Relaxed crystal structures

K2Mg5Pb3 (I4/mmm), relaxed in r2SCAN:
{"group": "I4/mmm", "cell": {"a": 4.99, "c": 23.923}, "sites": [["K", "4e", 0, 0, 0.3018], ["Mg", "2a", 0, 0, 0], ["Mg", "8g", 0, 0.5, 0.0799], ["Pb", "2b", 0, 0, 0.5], ["Pb", "4e", 0, 0, 0.1441]]}

KLaMg2Pb2 (P4/nmm), relaxed in r2SCAN:
{"group": "P4/nmm", "origin": 2, "cell": {"a": 4.804, "c": 16.417}, "sites": [["K", "2c", 0.25, 0.25, 0.4256], ["La", "2c", 0.25, 0.25, 0.9109], ["Mg", "4f", 0.75, 0.25, 0.2441], ["Pb", "2c", 0.25, 0.25, 0.1167], ["Pb", "2c", 0.25, 0.25, 0.6566]]}

KLuMg2Pb2 (P4/nmm), relaxed in r2SCAN:
{"group": "P4/nmm", "origin": 2, "cell": {"a": 4.642, "c": 16.231}, "sites": [["K", "2c", 0.25, 0.25, 0.4231], ["Lu", "2c", 0.25, 0.25, 0.9165], ["Mg", "4f", 0.75, 0.25, 0.2334], ["Pb", "2c", 0.25, 0.25, 0.1044], ["Pb", "2c", 0.25, 0.25, 0.6614]]}

CsKMgPb (P4/nmm), relaxed in r2SCAN:
{"group": "P4/nmm", "origin": 2, "cell": {"a": 5.06, "c": 15.898}, "sites": [["K", "2c", 0.25, 0.25, 0.8345], ["Cs", "2c", 0.25, 0.25, 0.3586], ["Mg", "2a", 0.75, 0.25, 0], ["Pb", "2c", 0.25, 0.25, 0.1076]]}

CsRbMgPb (P4/nmm), relaxed in r2SCAN:
{"group": "P4/nmm", "origin": 2, "cell": {"a": 5.159, "c": 15.799}, "sites": [["Rb", "2c", 0.25, 0.25, 0.8249], ["Cs", "2c", 0.25, 0.25, 0.3627], ["Mg", "2a", 0.75, 0.25, 0], ["Pb", "2c", 0.25, 0.25, 0.1048]]}

Cs2MgPb (Cmcm), relaxed in r2SCAN:
{"group": "Cmcm", "cell": {"a": 12.266, "b": 9.157, "c": 6.991}, "sites": [["Cs", "8g", 0.168, 0.6375, 0.25], ["Mg", "4a", 0, 0, 0], ["Pb", "4c", 0, 0.2434, 0.25]]}
